Relaxed structures from a DFT study of Cl on C's site next to Si on C's site in SiC (P63mc); 4H polytype

They can include metastable forms, forms that only their symmetry keeps from distorting, and reference structures, such as a clean host or a free molecule. Many lattices were held, and may come from another functional. Learned potentials proposed many of the starting structures, and made any amorphous part.

A supercell with the defect (46 C, 1 Cl and 49 Si atoms, charge +3), relaxed in r2SCAN:
96
Lattice="9.2337 5.3311 0 -9.2337 5.3311 0 0 5.3311 10.0772" pbc="T T T"
Si -1.569 2.724 1.822
Cl 1.584 2.663 1.842
C -6.144 5.302 1.888
C 3.082 5.347 1.887
C 6.111 5.264 1.889
C -3.111 5.391 1.891
C 0.016 5.431 1.886
C -4.611 7.999 1.878
C -1.546 8.001 1.881
C 1.544 8.007 1.885
C 4.563 7.994 1.88
C 0.025 10.56 1.885
Si -4.586 4.409 2.534
Si 4.595 4.416 2.54
Si -3.065 7.138 2.522
Si 3.061 7.145 2.526
Si 0.004 7.193 2.527
Si -1.576 9.738 2.532
Si 1.566 9.733 2.544
Si -1.541 4.704 2.638
Si -5.852 6.928 2.635
Si 5.956 6.982 2.605
Si 1.532 4.8 2.65
Si 9.104 6.802 2.738
C 1.535 4.456 4.437
C -6.138 7.095 4.427
C -3.082 7.114 4.412
C 0.003 7.121 4.421
C 3.076 7.104 4.418
C -4.622 9.765 4.421
C -1.541 9.777 4.421
C 1.546 9.764 4.432
C 4.621 9.765 4.419
C -1.541 4.487 4.485
C 6.124 7.09 4.465
C 0.023 12.406 4.508
Si -1.548 7.999 5.037
Si 1.547 7.99 5.046
Si -3.098 5.346 5.065
Si 3.103 5.339 5.06
Si -0.012 5.357 5.078
Si -7.678 7.996 5.058
Si -4.601 8.005 5.061
Si 4.609 7.994 5.062
Si 7.67 8.01 5.052
Si 0.006 10.624 5.086
Si 3.083 10.639 5.059
Si -3.084 10.656 5.062
C 0.006 5.323 6.928
C -4.628 7.992 6.923
C -1.553 7.991 6.919
C 1.549 7.99 6.95
C 4.62 7.996 6.933
C -6.145 10.656 6.927
C -3.081 10.668 6.926
C -0.003 10.674 6.932
C 3.078 10.674 6.927
C 6.134 10.66 6.929
C -1.543 13.33 6.93
C 1.546 13.333 6.924
Si -1.55 6.188 7.515
Si 1.544 6.177 7.516
Si -3.11 8.903 7.52
Si -0.018 8.912 7.475
Si 3.117 8.911 7.516
Si -6.154 8.884 7.561
Si 6.154 8.888 7.559
Si -4.613 11.554 7.557
Si -1.55 11.557 7.556
Si 1.54 11.559 7.554
Si 4.616 11.558 7.563
Si -0.003 14.209 7.554
C -1.546 6.168 9.386
C 1.54 6.193 9.428
C -3.117 8.908 9.389
C 0.006 8.928 9.355
C 3.104 8.907 9.425
C 1.54 11.564 9.447
C 0.001 14.215 9.448
C -6.159 8.891 9.451
C 6.15 8.882 9.452
C -4.616 11.552 9.45
C -1.541 11.554 9.452
C 4.611 11.554 9.457
Si 1.543 8.001 9.556
Si -1.552 7.98 9.759
Si -4.622 7.997 10.061
Si -6.134 10.656 10.061
Si -3.074 10.666 10.066
Si 0.003 10.694 10.051
Si 3.069 10.686 10.06
Si 6.141 10.653 10.068
Si 9.219 10.651 10.052
Si -4.605 13.316 10.056
Si -1.541 13.332 10.063
Si 1.54 13.34 10.069

A supercell with the defect (46 C, 1 Cl and 49 Si atoms, charge +3), relaxed in HSE06:
96
Lattice="9.2337 5.3311 0 -9.2337 5.3311 0 0 5.3311 10.0772" pbc="T T T"
Si -1.572 2.726 1.821
Cl 1.584 2.663 1.845
C -6.144 5.301 1.888
C 3.083 5.348 1.887
C 6.111 5.263 1.889
C -3.111 5.392 1.892
C 0.016 5.432 1.886
C -4.612 8 1.877
C -1.546 8.001 1.88
C 1.544 8.006 1.885
C 4.562 7.994 1.88
C 0.025 10.559 1.885
Si -4.585 4.408 2.534
Si 4.595 4.416 2.54
Si -3.066 7.139 2.521
Si 3.061 7.146 2.525
Si 0.004 7.195 2.527
Si -1.576 9.738 2.532
Si 1.566 9.732 2.544
Si -1.541 4.708 2.64
Si -5.849 6.926 2.636
Si 5.953 6.98 2.605
Si 1.532 4.804 2.652
Si 9.102 6.8 2.74
C 1.535 4.456 4.438
C -6.138 7.094 4.428
C -3.082 7.113 4.411
C 0.003 7.121 4.421
C 3.076 7.104 4.418
C -4.622 9.765 4.421
C -1.541 9.777 4.421
C 1.546 9.764 4.432
C 4.621 9.765 4.419
C -1.541 4.487 4.486
C 6.124 7.089 4.465
C 0.023 12.407 4.509
Si -1.548 7.999 5.036
Si 1.547 7.989 5.047
Si -3.098 5.346 5.065
Si 3.103 5.339 5.06
Si -0.012 5.357 5.078
Si -7.677 7.995 5.058
Si -4.601 8.005 5.061
Si 4.609 7.994 5.061
Si 7.67 8.01 5.051
Si 0.006 10.624 5.086
Si 3.084 10.639 5.059
Si -3.084 10.656 5.061
C 0.007 5.323 6.928
C -4.628 7.992 6.923
C -1.553 7.991 6.92
C 4.62 7.996 6.933
C -6.144 10.656 6.928
C -3.081 10.668 6.926
C -0.003 10.675 6.932
C 3.078 10.674 6.928
C 6.134 10.66 6.928
C -1.543 13.33 6.93
C 1.546 13.333 6.925
C 1.55 7.99 6.95
Si -1.55 6.187 7.514
Si 1.544 6.177 7.516
Si -3.111 8.903 7.52
Si -0.017 8.912 7.474
Si 3.117 8.911 7.516
Si -6.153 8.884 7.561
Si 6.155 8.888 7.559
Si -4.613 11.554 7.557
Si -1.55 11.557 7.556
Si 1.54 11.559 7.554
Si 4.616 11.558 7.564
Si -0.003 14.208 7.554
C -1.546 6.168 9.386
C 1.541 6.193 9.428
C -3.117 8.909 9.388
C 0.006 8.929 9.355
C 3.104 8.907 9.426
C 1.539 11.564 9.447
C 0.001 14.215 9.448
C -6.159 8.891 9.452
C 6.15 8.883 9.451
C -4.616 11.552 9.45
C -1.541 11.555 9.452
C 4.611 11.554 9.456
Si 1.543 8 9.556
Si -1.552 7.98 9.754
Si -4.621 7.997 10.061
Si -6.134 10.655 10.06
Si -3.073 10.666 10.066
Si 0.003 10.694 10.051
Si 3.069 10.686 10.06
Si 6.142 10.654 10.068
Si 9.219 10.652 10.051
Si -4.605 13.316 10.055
Si -1.541 13.333 10.062
Si 1.54 13.34 10.069

A supercell with the defect (46 C, 1 Cl and 49 Si atoms, charge +3), relaxed in PBEsol:
96
Lattice="9.2337 5.3311 0 -9.2337 5.3311 0 0 5.3311 10.0772" pbc="T T T"
Si -1.573 2.735 1.813
Cl 1.582 2.663 1.838
C -6.145 5.298 1.885
C 3.086 5.348 1.885
C 6.113 5.263 1.887
C -3.115 5.393 1.89
C 0.014 5.431 1.883
C -4.611 8.003 1.874
C -1.546 8 1.879
C 1.545 8.006 1.884
C 4.564 7.994 1.879
C 0.025 10.556 1.882
Si -4.586 4.409 2.534
Si 4.595 4.416 2.539
Si -3.068 7.141 2.522
Si 3.061 7.143 2.526
Si 0.005 7.195 2.529
Si -1.574 9.739 2.531
Si 1.567 9.732 2.545
Si -1.543 4.718 2.644
Si -5.849 6.926 2.635
Si 5.954 6.978 2.607
Si 1.532 4.802 2.652
Si 9.097 6.803 2.739
C 1.536 4.454 4.441
C -6.14 7.095 4.429
C -3.082 7.113 4.411
C 0.003 7.12 4.422
C 3.077 7.103 4.418
C -4.62 9.766 4.42
C -1.54 9.778 4.42
C 1.545 9.764 4.432
C 4.62 9.765 4.418
C -1.541 4.486 4.489
C 6.126 7.091 4.466
C 0.023 12.409 4.513
Si -1.548 7.998 5.037
Si 1.547 7.989 5.048
Si 7.671 8.01 5.049
Si -3.1 5.346 5.065
Si 3.103 5.338 5.06
Si -0.01 5.357 5.079
Si -7.677 7.996 5.059
Si -4.602 8.005 5.06
Si 4.608 7.994 5.061
Si 0.006 10.624 5.085
Si 3.083 10.639 5.059
Si -3.083 10.656 5.061
C 0.007 5.322 6.93
C -4.629 7.991 6.922
C -1.554 7.99 6.922
C 4.621 7.995 6.933
C -6.143 10.655 6.929
C -3.08 10.668 6.925
C -0.004 10.676 6.933
C 3.078 10.675 6.928
C 6.132 10.659 6.929
C -1.543 13.331 6.929
C 1.546 13.333 6.926
C 1.551 7.989 6.953
Si -1.55 6.185 7.512
Si 1.545 6.176 7.518
Si -3.112 8.903 7.518
Si -0.016 8.912 7.474
Si 3.117 8.912 7.517
Si -6.154 8.884 7.562
Si 6.155 8.888 7.559
Si -4.613 11.553 7.558
Si -1.55 11.557 7.557
Si 1.539 11.559 7.555
Si 4.616 11.558 7.565
Si -0.003 14.207 7.555
C -1.546 6.164 9.385
C 1.541 6.189 9.431
C -3.12 8.91 9.387
C 0.005 8.931 9.357
C 3.108 8.909 9.427
C 1.539 11.564 9.447
C 0.001 14.214 9.448
C -6.159 8.889 9.452
C 6.151 8.883 9.451
C -4.616 11.552 9.45
C -1.542 11.555 9.452
C 4.612 11.554 9.457
Si 1.544 8 9.559
Si -1.554 7.979 9.742
Si -4.621 7.997 10.062
Si -6.134 10.654 10.061
Si -3.074 10.666 10.066
Si 0.002 10.693 10.052
Si 3.07 10.686 10.06
Si 6.143 10.654 10.069
Si 9.219 10.651 10.053
Si -4.604 13.316 10.055
Si -1.541 13.332 10.062
Si 1.54 13.339 10.07

A supercell with the defect (46 C, 1 Cl and 49 Si atoms, charge +3), relaxed in RPBE:
96
Lattice="9.2337 5.3311 0 -9.2337 5.3311 0 0 5.3311 10.0772" pbc="T T T"
Si -1.574 2.733 1.815
Cl 1.58 2.663 1.839
C -6.146 5.298 1.885
C 3.086 5.347 1.885
C 6.114 5.263 1.887
C -3.115 5.392 1.889
C 0.014 5.43 1.882
C -4.612 8.004 1.874
C -1.546 8 1.879
C 1.544 8.006 1.884
C 4.563 7.995 1.879
C 0.025 10.556 1.881
Si -4.586 4.409 2.534
Si 4.595 4.417 2.54
Si -3.068 7.14 2.522
Si 3.061 7.143 2.526
Si 0.004 7.193 2.529
Si -1.574 9.74 2.532
Si 1.567 9.732 2.545
Si -1.543 4.714 2.643
Si -5.848 6.925 2.636
Si 5.955 6.979 2.606
Si 1.532 4.804 2.653
Si 9.095 6.802 2.739
C 1.536 4.453 4.441
C -6.14 7.096 4.43
C -3.082 7.113 4.411
C 0.003 7.12 4.422
C 3.077 7.104 4.418
C -4.621 9.766 4.42
C -1.54 9.778 4.42
C 1.546 9.765 4.432
C 4.621 9.765 4.418
C -1.541 4.486 4.489
C 6.126 7.091 4.466
C 0.023 12.409 4.512
Si -1.548 7.999 5.036
Si 1.547 7.989 5.048
Si 7.671 8.01 5.048
Si -3.1 5.346 5.065
Si 3.103 5.338 5.06
Si -0.01 5.357 5.079
Si -7.677 7.996 5.059
Si -4.602 8.005 5.06
Si 4.608 7.994 5.061
Si 0.006 10.624 5.085
Si 3.083 10.639 5.059
Si -3.084 10.656 5.061
C 0.007 5.322 6.93
C -4.629 7.991 6.923
C -1.554 7.99 6.922
C 4.621 7.995 6.933
C -6.143 10.655 6.929
C -3.08 10.668 6.926
C -0.003 10.676 6.933
C 3.078 10.675 6.928
C 6.132 10.66 6.929
C -1.543 13.331 6.929
C 1.546 13.333 6.927
C 1.55 7.989 6.954
Si -1.55 6.186 7.513
Si 1.545 6.176 7.518
Si -3.111 8.903 7.518
Si -0.017 8.912 7.475
Si 3.118 8.912 7.517
Si -6.154 8.884 7.563
Si 6.155 8.888 7.559
Si -4.613 11.553 7.558
Si -1.55 11.558 7.557
Si 1.539 11.559 7.555
Si 4.616 11.558 7.565
Si -0.003 14.207 7.555
C -1.546 6.165 9.386
C 1.541 6.189 9.431
C -3.121 8.91 9.388
C 0.004 8.932 9.358
C 3.108 8.91 9.427
C -4.616 11.552 9.45
C 1.539 11.564 9.447
C 0.001 14.213 9.448
C -6.159 8.889 9.452
C 6.151 8.883 9.451
C -1.542 11.555 9.452
C 4.612 11.554 9.457
Si 1.544 8 9.553
Si -1.554 7.979 9.746
Si -4.621 7.997 10.062
Si -6.134 10.654 10.06
Si -3.074 10.666 10.066
Si 0.002 10.693 10.051
Si 3.07 10.687 10.06
Si 6.142 10.654 10.068
Si 9.219 10.651 10.052
Si -4.604 13.316 10.054
Si -1.541 13.332 10.062
Si 1.54 13.339 10.069
